Relaxed surfaces of HfMo2O8 (P-31c)

Miller indices refer to the conventional cell with roughly a = 10.1 Å, c = 11.9 Å. A slab's termination, or an adsorbate's site, needn't be the most stable one. Unless it was free, the lattice is the bulk crystal's, which may come from another functional.

A (0001) slab (6 Hf, 12 Mo and 48 O atoms), relaxed in r2SCAN:
66
Lattice="10.1047 0 0 -5.0524 8.751 0 0 0 27.9069" pbc="T T F"
O 7.004 0.459 7.628
O 1.948 2.455 7.628
O 6.205 5.836 7.628
Mo 6.803 0.115 9.257
Mo 1.751 2.802 9.257
Mo 6.603 5.834 9.257
O 0.856 4.353 9.424
O -1.71 5.833 9.424
O 0.855 7.315 9.424
O 0.832 1.465 10.03
O 5.882 1.453 10.025
O 3.369 2.931 10.025
O 5.906 4.368 10.025
O -4.2 7.298 10.03
O 3.368 8.739 10.03
Hf 0 5.834 10.567
Hf 0 0 11.219
Hf 5.052 2.917 11.216
O -0.854 4.354 11.751
O 1.708 5.835 11.751
O -0.855 7.313 11.751
O 4.205 1.425 12.375
O -0.846 1.493 12.379
O 6.768 2.93 12.375
O 4.184 4.397 12.375
O 4.182 7.272 12.379
O -3.337 8.737 12.379
Mo -1.594 3.074 12.757
Mo 3.187 5.834 12.757
Mo -1.593 8.594 12.757
O 1.423 3.372 13.481
O -2.844 5.833 13.481
O 1.421 8.297 13.481
O -1.423 3.372 14.426
O 2.844 5.833 14.426
O -1.421 8.297 14.426
Mo 1.594 3.074 15.15
Mo -3.187 5.834 15.15
Mo 1.593 8.594 15.15
O 5.9 1.425 15.532
O 0.846 1.493 15.528
O 3.336 2.93 15.532
O 5.921 4.397 15.532
O -4.182 7.272 15.528
O 3.337 8.737 15.528
O 0.854 4.354 16.156
O -1.708 5.835 16.156
O 0.855 7.313 16.156
Hf 0 0 16.688
Hf 5.052 2.917 16.691
Hf 0 5.834 17.34
O -0.832 1.465 17.877
O 4.222 1.453 17.882
O 6.736 2.931 17.882
O 4.199 4.368 17.882
O 4.2 7.298 17.877
O -3.368 8.739 17.877
O -0.856 4.353 18.483
O 1.71 5.833 18.483
O -0.855 7.315 18.483
Mo 3.301 0.115 18.65
Mo 8.354 2.802 18.65
Mo 3.501 5.834 18.65
O 3.1 0.459 20.279
O 8.157 2.455 20.279
O 3.9 5.836 20.279
